Relaxed structures from a DFT study of interstitial O near the interface of SiO2 on Si(001) under 1.5% biaxial compression

They can include metastable forms and reference structures, such as a clean host or a free molecule. Learned potentials proposed many of the starting structures, and made any amorphous part.

A periodic cell (H12O139Si266, charge -2), relaxed in HSE06:
417
Lattice="10.7253 10.7253 0 -10.7253 10.7253 0 0.5164 0.1638 30.357" pbc="T T T"
O -7.942 8.063 0.153
O 2.782 8.059 0.162
O -2.53 2.663 0.257
O -2.53 13.389 0.261
Si 1.634 6.979 0.627
Si -6.83 9.179 0.631
Si 3.896 9.172 0.639
Si -6.355 14.764 0.632
Si 4.361 14.764 0.619
Si 1.636 17.707 0.617
Si 1.273 1.294 0.721
Si 1.269 12.015 0.738
Si -1.42 3.726 0.842
Si -3.386 7.247 0.811
Si -1.717 8.954 0.793
Si -3.575 12.24 0.8
Si 7.149 12.244 0.803
Si -1.422 14.454 0.844
Si -3.381 17.981 0.809
Si -1.71 19.691 0.786
Si 2.792 5.311 1.867
Si 2.793 16.042 1.861
Si -2.514 5.428 2.02
Si -5.228 8.087 1.984
Si 0.103 8.079 2.014
Si 5.5 8.083 1.99
Si -7.93 10.765 1.98
Si 2.797 10.76 1.988
Si -2.514 16.159 2.018
Si 0.105 18.808 2.005
Si -5.125 13.441 2.088
Si 5.595 13.446 2.082
Si 0.048 2.578 2.21
Si -2.534 10.674 2.153
Si 8.191 10.677 2.154
Si 0.052 13.318 2.215
Si 4.161 6.647 3.301
Si -6.564 6.651 3.295
Si 1.482 4.02 3.362
Si -3.84 4.092 3.443
Si -1.142 6.684 3.431
Si -9.272 9.43 3.378
Si 1.452 9.427 3.387
Si -6.559 12.086 3.368
Si 4.169 12.087 3.368
Si -3.838 14.819 3.443
Si 1.487 14.757 3.363
Si -1.14 17.415 3.427
Si -3.983 9.416 3.463
Si 6.744 9.417 3.465
Si -1.225 11.976 3.569
Si 9.498 11.975 3.575
Si -7.905 8.029 4.682
Si 2.821 8.024 4.689
Si 2.824 13.421 4.749
Si -2.553 2.695 4.824
Si 0.178 5.345 4.797
Si -5.243 5.388 4.774
Si -2.56 8.04 4.752
Si -5.274 10.766 4.824
Si 5.455 10.768 4.826
Si -7.902 13.418 4.753
Si -2.552 13.42 4.818
Si -5.242 16.109 4.779
Si 0.181 16.079 4.795
Si -2.557 18.766 4.753
Si -10.561 10.68 4.872
Si 0.161 10.684 4.875
Si 1.512 6.71 6.135
Si -6.607 9.366 6.127
Si 4.121 9.368 6.128
Si -6.567 14.754 6.145
Si 4.158 14.757 6.14
Si 1.515 17.446 6.132
Si -1.176 4.01 6.169
Si -3.891 6.716 6.152
Si -1.226 9.35 6.177
Si -9.231 12.077 6.165
Si -3.907 12.094 6.18
Si 1.495 12.085 6.164
Si 6.82 12.094 6.186
Si -1.177 14.739 6.157
Si -3.889 17.441 6.152
Si -1.223 20.075 6.178
Si -2.541 5.355 7.511
Si 2.834 5.374 7.531
Si 0.141 8.019 7.518
Si -5.241 8.061 7.519
Si 5.487 8.06 7.519
Si -7.918 10.71 7.526
Si -2.552 10.734 7.53
Si 2.805 10.714 7.521
Si 8.179 10.731 7.534
Si -5.235 13.428 7.542
Si 0.147 13.411 7.544
Si 5.487 13.434 7.538
Si -2.537 16.077 7.506
Si 2.838 16.109 7.523
Si 0.142 18.744 7.522
Si 0.148 2.671 7.552
Si 1.496 4.018 8.899
Si -1.189 6.676 8.885
Si 4.169 6.715 8.918
Si -3.908 9.404 8.898
Si 1.463 9.374 8.895
Si 6.823 9.403 8.898
Si -6.578 12.068 8.878
Si -1.203 12.067 8.911
Si 4.142 12.076 8.87
Si 9.519 12.061 8.928
Si -3.869 14.752 8.904
Si 1.484 14.774 8.889
Si 6.852 14.753 8.907
Si -1.193 17.401 8.883
Si 4.176 17.435 8.921
Si 1.46 20.101 8.901
Si -2.551 8.027 10.219
Si 5.475 10.767 10.25
Si 2.818 13.425 10.242
Si -2.559 18.735 10.221
Si 0.15 5.342 10.266
Si 2.806 8.053 10.288
Si 0.135 10.716 10.273
Si -5.245 10.765 10.266
Si -7.888 13.401 10.273
Si -2.538 13.411 10.296
Si 8.17 13.408 10.304
Si -5.2 16.09 10.278
Si 0.151 16.093 10.284
Si 5.535 16.096 10.294
Si 2.812 18.776 10.285
Si 0.136 21.432 10.293
Si -1.231 9.348 11.596
Si 9.474 9.34 11.601
Si -6.578 9.425 11.635
Si 4.149 9.443 11.626
Si -9.22 12.055 11.641
Si 1.501 12.074 11.608
Si -6.533 14.74 11.643
Si 4.164 14.748 11.628
Si -1.18 4.017 11.656
Si -3.825 6.701 11.664
Si 1.492 6.658 11.65
Si -3.923 12.096 11.665
Si 6.769 12.099 11.667
Si -1.179 14.757 11.662
Si -3.872 17.433 11.656
Si 1.48 17.433 11.679
Si 8.07 10.64 12.928
Si -2.613 10.661 12.947
Si 0.164 2.658 12.998
Si 2.891 5.348 13.028
Si 0.099 8.001 12.956
Si -5.197 8.092 12.952
Si 5.472 8.072 12.962
Si 2.822 10.78 13.028
Si 0.176 13.39 12.989
Si -2.518 16.094 13.045
Si 2.874 16.093 13.026
Si 0.083 18.764 13.018
Si -2.472 5.37 13.07
Si -7.89 10.744 13.063
Si -5.212 13.458 13.101
Si 5.442 13.457 13.096
Si 1.529 9.271 14.235
Si -1.243 11.997 14.221
Si 9.433 11.98 14.176
Si 4.227 17.517 14.345
Si 1.566 3.956 14.361
Si 4.139 6.828 14.378
Si -3.893 9.346 14.427
Si 6.756 9.366 14.408
Si 1.553 14.709 14.373
Si 6.826 14.827 14.42
Si 1.393 20.141 14.355
Si -1.109 6.68 14.486
Si -6.511 12.055 14.473
Si 4.135 12.081 14.515
Si -3.853 14.829 14.488
Si -1.217 17.439 14.461
Si 0.076 10.545 15.488
Si 8.113 13.271 15.559
Si 2.786 18.815 15.649
Si 2.486 7.789 15.727
Si 10.749 10.784 15.685
Si -2.472 13.333 15.688
Si 0.213 16.057 15.708
Si 0.29 5.29 15.755
Si -5.033 5.672 15.799
Si 5.684 5.717 15.77
Si -2.545 7.998 15.815
Si 8.143 8.085 15.816
Si -7.685 13.55 15.822
Si 5.39 10.631 15.864
Si -5.169 10.71 15.863
Si 3.004 13.62 15.916
O 1.068 11.595 16.265
O 0.878 1.207 16.39
Si -0.972 3.617 16.724
Si 4.231 4.447 16.934
Si -0.766 14.34 16.909
Si 3.758 9.3 16.967
Si -1.323 9.503 17.037
Si 4.155 15.281 17.021
Si 1.762 17.23 17.011
Si -6.788 9.508 17.069
Si 9.27 9.656 17.087
Si -3.469 11.784 17.148
Si 7.05 11.821 17.055
O 2.51 2.481 17.346
Si 6.795 7.031 17.44
Si 0.804 12.708 17.404
O 2.321 13.293 17.432
Si -3.919 6.998 17.457
Si 0.845 2.453 17.634
O 3.101 5.389 17.644
O -2.373 10.647 17.604
O 8.155 10.74 17.607
O 2.962 16.271 17.56
H 2.93 10.286 17.721
H -7.718 10.472 17.716
H -1.637 4.294 17.842
Si 1.475 5.349 17.807
O -5.602 14.467 18.096
O -0.645 8.724 18.316
H -1.171 14.736 18.264
O 4.907 14.727 18.349
O 1.081 17.886 18.332
O 6.57 12.687 18.356
O -0.911 19.616 18.436
O 1.019 3.984 18.542
Si 5.175 8.374 18.539
O -3.887 12.561 18.526
O 1.129 6.702 18.647
Si -5.459 8.402 18.595
O 0.256 11.963 18.734
O 0.319 1.454 18.834
Si -4.43 13.991 19.055
Si 6.154 14.049 19.098
O -1.275 17.043 19.116
Si -0.254 18.303 19.117
O -1.346 6.317 19.248
Si -0.181 7.435 19.194
O -3.221 15.07 19.154
O -3.326 4.343 19.258
Si -2.848 16.648 19.311
Si -2.904 5.908 19.376
O 5.722 9.684 19.407
O -4.842 9.666 19.474
O 4.656 7.337 19.727
O -6.081 7.394 19.752
Si -0.044 11.97 20.311
Si -0.055 1.287 20.364
O -5.052 13.842 20.527
O 5.652 13.724 20.583
O 0.17 18.698 20.627
O 0.205 7.989 20.666
O -1.621 11.887 20.714
O 9.071 11.883 20.689
O -3.2 6.291 20.948
Si 5.433 10.223 20.903
Si -5.227 10.263 20.932
O -10.107 10.617 20.875
O 0.659 10.644 20.926
O -6.217 11.531 20.934
O 0.536 13.344 20.89
O -3.092 16.979 20.907
O 4.407 11.463 21.014
O 0.473 2.539 21.203
O 3.108 2.975 21.263
Si 4.453 7.484 21.323
O 3.1 13.691 21.314
Si -6.306 7.554 21.35
Si -6.153 13.076 21.412
Si 4.536 13.004 21.474
Si -0.008 20.018 21.537
Si 0.035 9.298 21.572
O -3.873 10.745 21.649
O 6.812 10.726 21.555
O 2.942 7.079 21.712
O 4.768 9.014 21.749
O 1.401 15.649 21.745
O 2.902 17.876 21.714
O -5.978 9.086 21.755
O -1.56 9.509 21.784
O 9.124 9.501 21.768
Si -2.303 10.94 21.843
Si 8.375 10.934 21.798
Si 1.617 14.036 21.847
O 1.4 4.879 21.886
Si 1.668 3.269 21.955
O 5.434 6.537 22.183
O -5.365 6.598 22.243
Si -3.866 6.033 22.394
Si -3.779 16.741 22.351
Si 2.205 16.74 22.616
Si 2.252 5.99 22.67
O -3.889 4.47 22.832
O -3.783 15.186 22.824
O -5.614 13.232 22.94
O 0.757 9.103 22.995
O 5.074 13.169 22.999
O 0.714 19.816 22.96
O -2.068 11.562 23.313
O 8.567 11.561 23.275
O 1.333 13.46 23.329
O 3.414 5.17 23.44
O 3.339 15.897 23.404
O 1.605 2.678 23.458
O -3.15 6.845 23.605
O -3.074 17.577 23.556
O 1.385 6.706 23.822
Si 6.077 14.148 23.808
Si -4.594 14.161 23.782
O 1.285 17.402 23.757
H 1.797 13.832 24.082
H 2.084 3.112 24.166
Si 0.643 8.074 24.222
Si 0.633 18.806 24.201
O -0.884 7.717 24.51
O -3.603 13.214 24.625
O 7.106 13.24 24.649
O -0.88 18.509 24.608
Si -2.742 11.861 24.737
Si 7.965 11.878 24.723
Si -2.287 7.105 24.941
O -5.404 15.011 24.901
O 5.237 14.996 24.903
Si 3.818 15.746 24.924
Si -2.287 17.843 24.939
Si 3.898 5.026 24.955
O -3.683 10.616 25.203
O 7.035 10.639 25.228
O 1.28 8.743 25.524
O 1.384 19.456 25.453
O 2.674 14.822 25.611
O 3.954 17.179 25.636
O 2.764 4.099 25.656
O 4.022 6.462 25.656
O 9.201 12.116 25.738
O -2.092 16.444 25.748
O -2.089 5.71 25.752
O -1.548 12.091 25.798
O 7.708 8.169 25.934
O -2.95 8.184 25.954
O -5.447 8.727 26.055
O 5.242 8.78 26.104
Si -3.978 9.397 26.226
Si 6.731 9.414 26.238
H 2.839 10.549 26.335
H -7.877 10.575 26.342
O 0.744 2.627 26.49
O 0.724 13.328 26.5
Si -6.324 7.543 26.739
Si -8.637 9.387 26.741
Si 4.4 7.562 26.771
Si 2.065 9.385 26.771
Si -0.761 2.179 26.911
Si 2.024 3.486 26.948
Si -0.779 12.901 26.949
Si 2.001 14.204 26.936
Si -1.889 5.129 27.246
Si -1.898 15.865 27.244
O -1.567 3.542 27.252
O -1.576 14.277 27.261
O 3.057 8.232 27.362
O -7.635 8.254 27.355
O -3.865 9.995 27.734
O -7.654 13.241 27.696
O 3.076 13.249 27.661
O -5.531 14.836 27.739
O 5.216 14.81 27.728
O 6.879 9.996 27.751
O 0.98 20.532 27.839
O 1.643 4.701 27.93
O -5.482 6.751 27.877
O 5.241 6.782 27.92
O 1.003 9.844 27.896
O 1.629 15.416 27.925
O -0.671 5.943 27.961
O -5.365 12.142 28.05
O -0.677 16.675 27.961
O -3.241 5.364 28.087
O 5.343 12.122 28.058
O -3.251 16.102 28.081
O -0.651 11.902 28.219
O 10.083 11.886 28.167
Si -6.201 13.485 28.346
Si 4.52 13.476 28.337
Si -4.814 16.127 28.43
Si 5.917 16.109 28.415
Si -4.627 10.919 28.82
Si 6.098 10.912 28.83
Si 0.572 5.446 28.877
Si 0.06 10.629 28.934
Si 10.802 10.623 28.892
Si 0.567 16.172 28.873
O 1.344 6.634 29.642
O -1.004 9.586 29.57
O 9.739 9.602 29.566
O -5.698 10.014 29.626
O 5.031 9.999 29.632
O 1.349 17.358 29.632
H -3.139 7.167 29.736
H -3.137 17.9 29.734
O -3.593 11.59 29.849
O -0.009 4.386 29.934
O 7.125 11.594 29.857
O -6.327 13.76 29.934
O 4.375 13.766 29.922
O -0.014 15.118 29.934
O -5.016 16 30.039
O 5.699 15.998 30.023
O -9.771 11.132 30.142
H 2.326 13.137 30.132
H 2.34 2.457 30.163
O 0.899 11.118 30.218
